Relaxed surfaces of Ga3SiHf6Ge6Te2 (I-4m2)

Miller indices refer to the conventional cell with roughly a = 3.8 Å, c = 47.0 Å. A slab's termination, or an adsorbate's site, needn't be the most stable one. Unless it was free, the lattice is the bulk crystal's, which may come from another functional.

A (001) slab (3 Ga, 6 Ge, 6 Hf, 1 Si and 2 Te atoms), relaxed in r2SCAN+rVV10:
18
Lattice="3.7726 0 0 0 3.7726 0 0 0 36.2931" pbc="T T F"
Te 0 0 7.345
Hf 1.886 1.886 8.621
Ga 1.886 0 10.754
Ge 0 1.886 10.779
Hf 0 0 12.985
Ge 1.886 1.886 13.574
Ge 1.886 0 15.419
Hf 0 1.886 16.002
Si 0 0 18.147
Ga 1.886 1.886 18.147
Hf 1.886 0 20.291
Ge 0 1.886 20.875
Ge 1.886 1.886 22.719
Hf 0 0 23.308
Ge 1.886 0 25.514
Ga 0 1.886 25.539
Hf 1.886 1.886 27.672
Te 0 0 28.948

A (112) slab (12 Ga, 24 Ge, 24 Hf, 4 Si and 8 Te atoms), relaxed in r2SCAN+rVV10:
72
Lattice="5.3353 0 0 0 23.595 0 0 0 25.3591" pbc="T T F"
Te 5.262 13.214 7.047
Ge 4.021 2.743 7.615
Hf 2.592 13.998 7.815
Hf 1.354 2.161 7.968
Ge 2.67 19.018 8.031
Hf 0.008 18.426 8.325
Ge 1.347 7.008 8.541
Ga 3.997 7.059 8.561
Ga 2.715 23.353 8.791
Ge 2.691 4.518 8.897
Si 0.122 23.367 8.855
Ge 1.322 16.049 8.98
Ga 4.015 16.012 9.044
Ge 4.023 20.839 9.231
Hf 0.018 4.734 9.398
Te 5.256 10.024 9.621
Hf 1.361 21.029 9.766
Hf 2.584 9.035 10.03
Te 2.6 12.29 9.972
Hf 5.274 13.607 10.091
Hf 4.024 1.718 10.314
Ge 1.375 2.304 10.55
Hf 2.674 17.992 10.738
Ge 5.331 18.612 10.894
Ga 1.307 6.822 11.105
Ge 3.97 6.825 11.125
Ga 0.041 23.037 11.378
Si 2.662 23.051 11.375
Ga 1.341 15.55 11.598
Ge 3.998 15.603 11.626
Ge 0.012 3.976 11.956
Hf 2.699 4.478 11.955
Ge 1.37 20.217 12.335
Hf 4.019 20.75 12.262
Hf 5.299 8.855 12.504
Te 5.299 12.085 12.607
Te 2.631 10.002 12.752
Hf 2.631 13.232 12.855
Ge 4.037 1.87 13.024
Hf 1.351 1.337 13.097
Hf 0.032 17.609 13.404
Ge 2.68 18.111 13.403
Ge 1.33 6.484 13.733
Ga 4.009 6.537 13.761
Ga 2.709 22.645 13.981
Si 5.329 22.631 13.984
Ge 1.302 15.262 14.234
Ga 3.975 15.265 14.254
Ge 2.663 3.475 14.465
Hf 0.006 4.095 14.621
Ge 4.042 19.783 14.809
Hf 1.357 20.369 15.045
Hf 2.607 8.48 15.269
Hf 5.251 13.052 15.329
Te 5.267 9.797 15.387
Hf 4.029 1.058 15.594
Te 2.588 12.063 15.738
Hf 2.686 17.353 15.961
Ge 1.355 1.248 16.128
Ga 1.347 6.075 16.316
Ge 3.99 6.038 16.379
Ge 0.023 17.569 16.462
Si 2.79 22.315 16.504
Ga 0.047 22.329 16.568
Ga 1.329 15.028 16.798
Ge 4.015 15.079 16.818
Hf 2.676 3.661 17.034
Ge 0.002 3.069 17.328
Hf 4.022 19.926 17.391
Hf 5.259 8.089 17.544
Ge 1.354 19.344 17.744
Te 2.594 8.873 18.312

A (116) slab (15 Ga, 30 Ge, 30 Hf, 5 Si and 10 Te atoms), relaxed in r2SCAN+rVV10:
90
Lattice="5.3353 0 0 0 24.7721 0 0 0 27.3376" pbc="T T F"
Te 2.819 10.052 7.389
Ge 5.221 0.789 7.491
Ge 1.388 13.25 7.694
Ga 4.103 13.317 7.739
Hf 2.545 1.23 8.032
Ge 3.881 23.487 7.991
Hf 0.146 10.856 8.138
Hf 1.207 23.032 8.304
Ga 2.711 20.335 8.679
Si 0.126 20.485 8.749
Ge 3.915 17.586 8.808
Te 2.718 6.388 9.044
Ge 5.327 15.41 9.163
Hf 1.276 17.992 9.27
Hf 0.05 5.446 9.415
Hf 2.652 14.924 9.473
Ga 3.968 3.045 9.698
Ge 1.322 3.079 9.651
Te 0.053 8.643 9.97
Ga 1.409 12.308 10.09
Ge 4.085 12.269 10.119
Ge 2.613 24.676 10.256
Hf 5.258 0.484 10.372
Hf 2.712 9.815 10.431
Hf 3.959 22.058 10.54
Ge 1.282 22.507 10.858
Si 2.656 19.58 11.191
Ga 5.313 19.609 11.174
Ge 1.281 16.562 11.493
Hf 2.682 4.709 11.716
Hf 3.979 17.154 11.667
Hf 5.323 13.968 11.94
Te 0.022 5.775 12.129
Ge 2.662 14.464 12.128
Ge 4.013 2.236 12.269
Ga 1.336 2.26 12.275
Ge 1.366 11.344 12.543
Ga 4.011 11.322 12.543
Te 2.695 7.798 12.604
Ge 5.303 23.909 12.721
Hf 2.635 24.455 12.918
Hf 0.025 8.893 13.013
Hf 1.324 21.189 13.161
Ge 3.982 21.717 13.297
Ga 2.662 18.739 13.669
Si 5.332 18.739 13.669
Ge 3.982 15.762 14.041
Hf 1.324 16.29 14.176
Hf 0.025 3.813 14.325
Hf 2.635 13.023 14.42
Ge 5.303 13.57 14.616
Te 2.695 4.908 14.734
Ge 1.366 1.363 14.795
Ga 4.011 1.385 14.795
Ga 1.336 10.447 15.063
Ge 4.013 10.47 15.069
Te 0.022 6.931 15.209
Ge 2.662 23.015 15.21
Hf 5.323 23.51 15.398
Hf 2.682 7.998 15.622
Hf 3.979 20.324 15.67
Ge 1.281 20.917 15.845
Si 2.656 17.898 16.147
Ga 5.313 17.87 16.164
Ge 1.282 14.971 16.479
Hf 3.959 15.421 16.798
Hf 2.712 2.891 16.907
Hf 5.258 12.223 16.965
Ge 2.613 12.803 17.082
Ga 1.409 0.399 17.248
Ge 4.085 0.437 17.218
Te 0.053 4.064 17.368
Ga 3.968 9.662 17.639
Ge 1.322 9.627 17.686
Hf 0.05 7.261 17.923
Hf 2.652 22.554 17.864
Hf 1.276 19.487 18.068
Ge 5.327 22.069 18.175
Te 2.718 6.319 18.293
Ge 3.915 19.893 18.53
Si 0.126 16.993 18.588
Ga 2.711 17.144 18.659
Hf 1.207 14.447 19.033
Hf 0.146 1.851 19.199
Hf 2.545 11.477 19.305
Ge 3.881 13.992 19.347
Ge 1.388 24.228 19.644
Ga 4.103 24.162 19.599
Ge 5.221 11.917 19.847
Te 2.819 2.654 19.949

A (105) slab (18 Ga, 36 Ge, 36 Hf, 6 Si and 12 Te atoms), relaxed in r2SCAN+rVV10 with the first 44 atoms held:
108
Lattice="7.5453 0 0 -1.8863 25.2698 0 0 0 25.5" pbc="T T F"
Ge 1.886 13.992 10.572
Ge 5.659 13.992 10.572
Te 1.886 4.949 11
Te 5.659 4.949 11
Ge 1.886 10.697 11.279
Ge 5.659 10.697 11.279
Ge 0 15.704 11.261
Ge 3.773 15.704 11.261
Ge 1.886 1.197 11.524
Ge 5.659 1.197 11.524
Ge 1.886 21.458 11.542
Ge 5.659 21.458 11.542
Hf 0 12.745 12.103
Hf 3.773 12.745 12.103
Hf 1.886 7.999 12.227
Hf 5.659 7.999 12.227
Hf 0 3.19 12.326
Hf 3.773 3.19 12.326
Ga 1.886 18.229 12.276
Ga 5.659 18.229 12.276
Hf 0 23.714 12.45
Hf 3.773 23.714 12.45
Ga 0 9.981 13.025
Ga 3.773 9.981 13.025
Hf 0 20.219 13.077
Hf 3.773 20.219 13.077
Hf 1.886 15.536 13.226
Hf 5.659 15.536 13.226
Ga 0 0.504 13.278
Ga 3.773 0.504 13.278
Te 0 6.24 13.553
Te 3.773 6.24 13.553
Si 0 17.525 14.026
Si 3.773 17.525 14.026
Ge 1.886 22.466 13.981
Ge 5.659 22.466 13.981
Ge 1.886 12.584 14.072
Ge 5.659 12.584 14.072
Te 1.886 3.541 14.5
Te 5.659 3.541 14.5
Ge 1.886 9.288 14.779
Ge 5.659 9.288 14.779
Ge 0 14.296 14.761
Ge 3.773 14.296 14.761
Te 1.885 6.021 7.133
Ge 3.773 16.73 7.635
Ge 1.877 12.167 7.785
Ge 5.67 12.197 7.807
Ge 5.652 2.524 8.026
Ge 1.89 23.112 8.099
Ge 5.648 23.183 8.102
Ge 1.895 2.395 8.15
Ga 3.084 19.14 8.155
Ge 0.258 18.766 8.324
Hf 3.768 14.253 8.64
Hf -0.003 14.155 8.691
Hf 0.114 4.49 8.848
Hf 3.655 4.492 8.845
Hf 1.891 9.546 8.82
Ga 5.558 19.664 8.756
Hf 5.654 9.622 8.866
Hf 0.008 25.018 9.006
Hf 3.757 25.08 8.957
Ga 3.753 11.503 9.435
Ga 0.021 11.482 9.466
Hf -0.008 21.623 9.595
Hf 3.777 21.612 9.559
Hf 1.888 16.941 9.711
Hf 5.667 16.93 9.689
Ga -0.039 1.854 9.76
Ga 3.811 1.855 9.766
Te -0.053 7.629 9.8
Te 3.825 7.627 9.807
Ge 1.898 23.813 10.506
Ge 5.645 23.791 10.505
Si 3.778 18.835 10.624
Si 0.001 18.912 10.706
Ge 3.769 25.114 14.869
Ge 1.879 20.108 15.016
Ge 5.667 20.111 15.016
Ge 0.001 25.106 15.429
Hf 0.022 11.347 15.619
Hf 3.751 11.351 15.618
Hf -0.092 1.822 15.817
Hf 3.864 1.823 15.82
Hf 5.658 6.329 15.811
Hf 1.886 6.356 15.815
Ga 1.877 16.868 15.776
Ga 5.668 16.87 15.766
Hf 0 22.24 15.945
Hf 3.774 22.196 15.917
Ga -0.005 8.462 16.439
Ga 3.777 8.463 16.437
Hf 3.778 18.846 16.537
Hf 5.662 14.227 16.65
Hf -0.004 18.837 16.555
Hf 1.887 14.254 16.704
Ga 2.162 24.318 16.731
Ga 5.373 24.327 16.728
Te 0.018 4.701 17.287
Te 3.754 4.7 17.288
Ge 5.659 10.09 17.272
Si -0.054 16.17 17.35
Si 3.823 16.182 17.326
Ge 1.882 20.693 17.43
Ge 5.666 20.703 17.429
Ge 1.883 11.765 17.527
Te 5.658 1.246 18.047

A (118) slab (15 Ga, 30 Ge, 30 Hf, 5 Si and 10 Te atoms), relaxed in r2SCAN+rVV10:
90
Lattice="5.3353 0 0 2.6677 25.7579 0 0 0 26.5446" pbc="T T F"
Te 2.686 9.502 7.405
Ge 2.688 3.034 7.74
Hf 5.349 8.572 7.749
Ge 1.144 6.102 7.875
Ga 3.899 5.92 7.964
Ge 1.273 0.936 8.103
Hf 3.946 0.453 8.346
Hf 5.34 3.516 8.287
Ge 4.016 20.6 8.27
Te 5.377 11.812 8.496
Ga 2.83 23.394 8.478
Ge 5.43 18.427 8.621
Si 5.557 23.606 8.552
Ge 3.923 15.305 8.827
Hf 6.699 21.041 8.825
Ga 6.65 15.401 8.904
Hf 2.778 17.978 8.867
Hf 2.71 12.708 9.288
Hf 2.619 7.564 9.86
Ga 1.291 5.046 10.324
Ge 5.324 1.88 10.403
Ge 3.959 4.995 10.39
Te 5.306 8.628 10.471
Hf 3.991 24.982 10.496
Hf 2.619 2.469 10.61
Ge 6.65 25.415 10.835
Ge 6.68 19.393 10.918
Si 2.697 22.435 10.902
Ga 5.355 22.459 10.855
Te 2.643 10.54 11.121
Hf 5.332 16.747 11.094
Hf 4.051 19.948 11.13
Ga 3.995 14.144 11.281
Ge 6.661 14.12 11.29
Ge 2.679 17.152 11.35
Hf 5.303 11.612 11.607
Hf 5.309 6.436 12.473
Ge 2.669 0.863 12.819
Ge 1.314 3.92 12.8
Ga 3.984 3.934 12.815
Te 2.642 7.47 12.824
Hf 5.331 1.369 13.049
Hf 6.686 23.839 12.995
Ge 4.011 24.37 13.194
Ga 2.673 21.337 13.272
Si 5.336 21.337 13.272
Ge 4.011 18.305 13.35
Hf 2.663 15.548 13.495
Hf 6.686 18.836 13.549
Te 5.31 9.447 13.72
Ge 3.982 12.997 13.745
Ga 6.651 12.983 13.73
Ge 5.337 16.054 13.726
Hf 2.641 10.481 14.071
Hf 2.635 5.305 14.937
Ge 2.679 25.523 15.195
Ga 1.328 2.773 15.264
Ge 3.993 2.797 15.255
Te 5.31 6.377 15.424
Hf 4.051 22.727 15.415
Hf 2.664 0.17 15.451
Si 2.697 20.24 15.643
Ge 6.68 23.282 15.626
Ge 6.65 17.26 15.71
Ga 5.355 20.216 15.689
Hf 5.286 14.448 15.935
Hf 3.991 17.693 16.049
Te 2.638 8.289 16.074
Ge 2.656 15.037 16.141
Ge 1.291 11.922 16.154
Ga 3.959 11.871 16.221
Hf 5.287 9.353 16.685
Hf 5.378 4.209 17.257
Ga 3.982 1.516 17.64
Ge 1.255 1.612 17.718
Hf 6.699 21.633 17.72
Hf 2.778 24.697 17.678
Ge 5.43 24.248 17.923
Te 2.709 5.105 18.048
Si 5.557 19.069 17.992
Ga 2.83 19.28 18.067
Hf 6.613 16.464 18.198
Hf 2.672 13.401 18.258
Ge 4.016 22.075 18.274
Ge 3.941 15.981 18.441
Ga 1.231 10.997 18.581
Ge 3.812 10.815 18.67
Hf 2.681 8.345 18.796
Ge 5.356 13.883 18.805
Te 5.354 7.415 19.14

A (114) slab (12 Ga, 24 Ge, 24 Hf, 4 Si and 8 Te atoms), relaxed in r2SCAN+rVV10:
72
Lattice="5.3353 0 0 2.6677 24.0432 0 0 0 25.0903" pbc="T T F"
Ge 2.676 18.568 7.591
Hf 5.36 17.95 7.829
Ge 1.346 2.015 7.876
Te 5.384 9.679 7.955
Hf 3.988 1.303 8.133
Ge 6.598 15.394 8.227
Ga 3.991 15.44 8.344
Hf 2.717 8.738 8.399
Te 2.718 11.949 8.533
Ga 2.686 22.82 8.753
Si 5.451 22.843 8.79
Ge 3.907 6.31 8.937
Ge 4.011 20.259 8.966
Ga 1.325 6.28 9.143
Hf 5.386 12.929 9.154
Ge 5.33 3.619 9.293
Hf 6.68 20.419 9.518
Hf 2.655 3.841 9.807
Hf 2.645 17.265 10.142
Hf 1.354 0.624 10.374
Ge 5.304 17.881 10.403
Ge 4.032 1.278 10.707
Hf 5.303 8.147 10.725
Ga 6.663 14.788 10.808
Ge 4.003 14.767 10.875
Te 2.646 9.269 11.06
Si 2.64 22.299 11.279
Ga 5.342 22.286 11.268
Te 5.317 11.243 11.416
Ga 3.971 5.792 11.567
Hf 2.644 12.381 11.62
Ge 1.304 5.763 11.658
Ge 6.686 19.326 11.989
Hf 3.997 19.902 11.955
Ge 2.648 2.765 12.264
Hf 5.336 3.322 12.277
Hf 5.336 16.578 12.813
Ge 2.648 17.134 12.827
Ge 1.351 0.574 13.101
Hf 6.664 24.041 13.136
Ge 6.64 14.136 13.432
Hf 2.644 7.519 13.471
Ga 3.971 14.108 13.523
Te 5.317 8.657 13.674
Si 5.308 21.644 13.812
Ga 2.675 21.656 13.822
Te 2.646 10.63 14.03
Ge 4.003 5.132 14.215
Ga 1.328 5.112 14.282
Hf 5.303 11.752 14.365
Ge 4.032 18.621 14.383
Ge 5.304 2.019 14.687
Hf 6.689 19.275 14.716
Hf 2.645 2.634 14.949
Hf 2.655 16.058 15.283
Hf 4.013 23.524 15.573
Ge 5.33 16.281 15.797
Hf 5.386 6.97 15.937
Ga 6.661 13.62 15.947
Ge 6.678 23.683 16.124
Ge 3.907 13.589 16.154
Si 2.783 21.1 16.3
Ga 5.354 21.123 16.337
Te 2.718 7.951 16.557
Ga 3.991 4.459 16.746
Hf 2.717 11.161 16.691
Ge 1.263 4.505 16.863
Hf 3.988 18.597 16.958
Te 5.384 10.221 17.135
Ge 6.681 17.884 17.215
Hf 5.36 1.95 17.261
Ge 2.676 1.331 17.499

A (110) slab (12 Ga, 24 Ge, 24 Hf, 4 Si and 8 Te atoms), relaxed in r2SCAN+rVV10 with the first 26 atoms held:
72
Lattice="5.3353 0 0 -2.6677 23.4437 0 0 0 25.6706" pbc="T T F"
Hf 4.001 2.144 11.501
Ge 1.334 2.722 11.501
Ga 1.334 7.373 11.501
Ge 4.001 7.361 11.501
Ge -1.334 16.083 11.501
Ga 1.334 16.071 11.501
Ge 1.334 20.722 11.501
Hf -1.334 21.299 11.501
Ga 0 0 12.835
Si 2.668 0 12.835
Ge 0 4.567 12.835
Hf 2.668 5.153 12.835
Hf 0 9.51 12.835
Te 2.668 10.647 12.835
Te 0 12.797 12.835
Hf 2.668 13.934 12.835
Hf 0 18.291 12.835
Ge 2.668 18.877 12.835
Hf 1.334 2.144 14.169
Ge 4.001 2.722 14.169
Ge 1.334 7.361 14.169
Ga 4.001 7.373 14.169
Ga -1.334 16.071 14.169
Ge 1.334 16.083 14.169
Ge -1.334 20.722 14.169
Hf 1.334 21.299 14.169
Ga 0 0 7.746
Si 2.668 0 7.863
Ge 4.104 2.664 8.622
Ge -1.436 20.779 8.622
Hf 1.405 2.131 8.91
Ga 3.816 7.016 8.95
Ga -1.148 16.428 8.95
Hf 1.262 21.313 8.91
Ge 1.214 7.364 8.982
Ge 1.454 16.08 8.982
Ge 2.727 4.584 9.698
Ge -0.06 18.859 9.698
Te -0.036 10.614 9.864
Te 2.704 12.83 9.864
Hf 0.079 5.027 10.165
Hf 2.602 9.503 10.224
Hf 0.066 13.94 10.224
Hf 2.589 18.417 10.165
Si 0 0 10.278
Ga 2.668 0 10.293
Ge 2.703 4.537 15.404
Ge -0.035 18.906 15.404
Hf 0.07 5.125 15.482
Hf 2.671 9.511 15.536
Te 0.001 10.716 15.486
Te 2.667 12.728 15.486
Hf -0.004 13.933 15.536
Hf 2.598 18.318 15.482
Si 0 0 15.594
Ga 2.668 0 15.689
Hf 4.179 2.303 16.722
Hf -1.512 21.141 16.722
Ga 1.371 7.332 16.879
Ga 1.296 16.112 16.879
Ge 4.032 7.354 16.997
Ge -1.365 16.089 16.997
Ge 1.491 2.633 17.104
Ge 1.177 20.811 17.104
Hf 2.809 5.045 17.926
Hf -0.01 9.562 17.941
Hf 2.678 13.881 17.941
Hf -0.141 18.399 17.926
Ge 0.14 4.428 18.309
Ge 2.527 19.016 18.309
Te 2.662 10.497 18.525
Te 0.006 12.947 18.525

A (110) slab (12 Ga, 24 Ge, 24 Hf, 4 Si and 8 Te atoms), relaxed in r2SCAN+rVV10 with the first 36 atoms held:
72
Lattice="5.3353 0 0 -2.6677 23.4437 0 0 0 24.3368" pbc="T T F"
Hf 1.334 2.144 10.168
Ge 4.001 2.722 10.168
Ge 1.334 7.361 10.168
Ga 4.001 7.373 10.168
Ga -1.334 16.071 10.168
Ge 1.334 16.083 10.168
Ge -1.334 20.722 10.168
Hf 1.334 21.299 10.168
Si 0 0 11.501
Ga 2.668 0 11.501
Ge 2.668 4.567 11.501
Hf 0 5.153 11.501
Hf 2.668 9.51 11.501
Te 0 10.647 11.501
Te 2.668 12.797 11.501
Hf 0 13.934 11.501
Hf 2.668 18.291 11.501
Ge 0 18.877 11.501
Hf 4.001 2.144 12.835
Ge 1.334 2.722 12.835
Ga 1.334 7.373 12.835
Ge 4.001 7.361 12.835
Ge -1.334 16.083 12.835
Ga 1.334 16.071 12.835
Ge 1.334 20.722 12.835
Hf -1.334 21.299 12.835
Ga 0 0 14.169
Si 2.668 0 14.169
Ge 0 4.567 14.169
Hf 2.668 5.153 14.169
Hf 0 9.51 14.169
Te 2.668 10.647 14.169
Te 0 12.797 14.169
Hf 2.668 13.934 14.169
Hf 0 18.291 14.169
Ge 2.668 18.877 14.169
Ge 1.306 2.714 7.339
Ge 1.362 20.73 7.339
Ga 1.168 7.101 7.609
Ga 1.499 16.343 7.609
Hf 3.951 2.226 7.652
Ge 3.874 7.332 7.656
Ge -1.206 16.111 7.656
Hf -1.283 21.218 7.652
Ge 0.006 4.655 8.421
Ge 2.662 18.789 8.421
Te 2.63 10.602 8.533
Te 0.037 12.841 8.533
Ga 0 0 8.735
Si 2.668 0 8.726
Hf 2.679 5.046 8.856
Hf -0.067 9.497 8.889
Hf 2.735 13.946 8.889
Hf -0.012 18.398 8.856
Hf 1.355 2.186 15.503
Ga 4.013 7.356 15.543
Ga -1.346 16.088 15.543
Hf 1.313 21.258 15.503
Ge 1.33 7.348 15.68
Ge 1.338 16.096 15.68
Ge 4.02 2.574 15.92
Ge -1.352 20.87 15.92
Si 0 0 16.615
Hf 2.641 9.556 16.637
Hf 0.026 13.888 16.637
Ga 2.668 0 16.696
Hf 0.028 5.051 16.664
Hf 2.64 18.393 16.664
Ge 2.683 4.471 16.986
Ge -0.015 18.973 16.986
Te -0.016 10.498 17.191
Te 2.683 12.946 17.191

A (103) slab (9 Ga, 18 Ge, 18 Hf, 3 Si and 6 Te atoms), relaxed in r2SCAN+rVV10 with the first 21 atoms held:
54
Lattice="3.7726 0 0 -1.8863 24.1171 0 0 0 26.9671" pbc="T T F"
Hf 0 23.546 11.564
Te 1.886 8.136 11.725
Hf 0 16.01 11.685
Ge 0 1.784 12.132
Hf 1.886 18.934 12.391
Hf 1.886 11.332 12.497
Ge 1.886 4.5 12.788
Si 0 21.019 12.894
Ga 0 13.409 12.998
Hf 0 6.589 13.292
Ge 1.886 23.664 13.533
Ge 1.886 16.137 13.656
Hf 1.886 1.911 14.104
Te 0 9.784 14.064
Ge 0 17.93 14.09
Ga 0 4.069 14.624
Ga 1.886 20.576 14.728
Ge 1.886 12.978 14.835
Hf 0 22.661 15.231
Te 1.886 7.251 15.393
Hf 0 15.125 15.353
Ge 1.886 14.797 7.593
Te 1.886 9.135 7.802
Hf 0 16.894 8.137
Hf 1.886 19.74 8.767
Hf 1.886 12.217 8.887
Ge 1.886 5.356 9.187
Ga 0 14.27 9.266
Si 0 21.694 9.321
Hf 0 7.642 9.517
Ge 0 0.766 9.856
Ge 1.886 17.022 10.017
Hf 1.886 2.795 10.419
Te 0 10.642 10.376
Ge 0 18.901 10.444
Ga 0 4.961 10.906
Ga 1.886 21.472 11.025
Ge 1.886 13.864 11.17
Ge 0 0.945 15.811
Hf 1.886 17.959 16.049
Hf 1.886 10.168 16.316
Ge 1.886 3.677 16.511
Ga 0 12.433 16.53
Si 0 20.041 16.594
Hf 0 5.758 16.912
Ge 1.886 22.82 17.129
Ge 1.886 15.238 17.514
Hf 1.886 1.002 17.769
Ge 0 16.883 17.898
Te 0 8.701 18.016
Ga 0 3.316 18.294
Ga 1.886 19.766 18.336
Hf 0 21.875 18.767
Ge 1.886 23.785 19.436

A (102) slab (18 Ga, 36 Ge, 36 Hf, 6 Si and 12 Te atoms), relaxed in r2SCAN+rVV10 with the first 46 atoms held:
108
Lattice="3.7726 0 0 0 47.4907 0 0 0 28.0692" pbc="T T F"
Ge 1.886 6.068 11.701
Ge 1.886 17.738 11.669
Ga 1.886 29.826 11.703
Hf 0 8.19 12.043
Ge 0 19.56 11.962
Hf 0 43.875 12.053
Te 0 33.058 12.223
Ga 1.886 22.247 12.394
Si 1.886 45.992 12.394
Te 0 11.436 12.565
Hf 0 24.364 12.735
Hf 0 36.303 12.746
Ge 0 1.189 12.827
Ge 1.886 14.68 13.087
Ge 1.886 26.756 13.12
Ga 1.886 38.413 13.085
Hf 1.886 3.589 13.213
Hf 0 16.86 13.438
Ge 0 41.183 13.531
Ga 0 5.781 13.566
Ge 0 29.514 13.564
Ge 1.886 43.005 13.824
Hf 1.886 19.83 13.916
Hf 1.886 31.636 13.905
Te 1.886 9.013 14.086
Si 0 21.947 14.257
Ga 0 45.693 14.257
Te 1.886 34.881 14.427
Hf 1.886 0.319 14.597
Hf 1.886 12.258 14.608
Ge 1.886 24.634 14.689
Ga 0 14.368 14.948
Ge 0 38.126 14.949
Ge 0 2.711 14.982
Hf 0 27.034 15.075
Hf 1.886 40.305 15.3
Ge 1.886 5.469 15.426
Ge 1.886 17.138 15.393
Ga 1.886 29.226 15.428
Ge 0 18.96 15.686
Hf 0 7.591 15.767
Hf 0 43.276 15.778
Te 0 32.458 15.948
Ga 1.886 21.647 16.119
Si 1.886 45.393 16.119
Te 0 10.836 16.29
Ge 0 39.379 7.6
Hf 1.886 41.513 7.977
Te 0 33.739 8.239
Hf 0 44.357 8.363
Si 1.886 46.343 8.749
Ge 0 2.085 9.057
Hf 0 36.898 9.082
Ga 1.886 38.976 9.307
Ge 1.886 15.33 9.428
Hf 1.886 4.037 9.598
Hf 0 17.472 9.803
Ga 0 6.163 9.864
Ge 0 30.082 9.937
Ge 0 41.767 9.851
Hf 1.886 32.386 10.068
Ge 1.886 43.679 10.116
Te 1.886 9.392 10.167
Hf 1.886 20.367 10.252
Ga 0 46.271 10.477
Si 0 22.346 10.667
Te 1.886 35.446 10.685
Hf 1.886 0.916 10.773
Ge 1.886 25.565 10.928
Hf 1.886 12.921 10.973
Ga 0 14.974 11.15
Ge 0 38.719 11.232
Ge 0 3.242 11.308
Hf 0 27.628 11.338
Hf 1.886 40.894 11.606
Hf 0 23.759 16.404
Ge 0 0.632 16.496
Hf 0 35.429 16.644
Ga 1.886 37.689 16.657
Ge 1.886 26.2 16.843
Ge 1.886 14.155 16.864
Hf 1.886 2.974 17.039
Hf 0 16.3 17.181
Ga 0 5.205 17.311
Ge 0 28.976 17.337
Ge 0 40.67 17.422
Hf 1.886 19.147 17.63
Hf 1.886 31.084 17.578
Ge 1.886 42.318 17.686
Te 1.886 8.493 17.799
Ga 0 45.21 17.904
Si 0 21.258 18.016
Hf 1.886 47.324 18.208
Ge 1.886 24.052 18.306
Hf 1.886 11.433 18.503
Te 1.886 34.102 18.454
Ga 0 13.688 18.552
Ge 0 1.778 18.742
Hf 0 26.402 18.784
Ge 1.886 5.03 19.107
Ga 1.886 28.757 19.144
Hf 0 7.061 19.303
Ge 1.886 16.583 19.33
Ge 0 18.262 19.578
Ga 1.886 21.116 19.781
Hf 0 23.255 20.027
Te 0 10.095 20.297
Ge 1.886 25.204 20.536
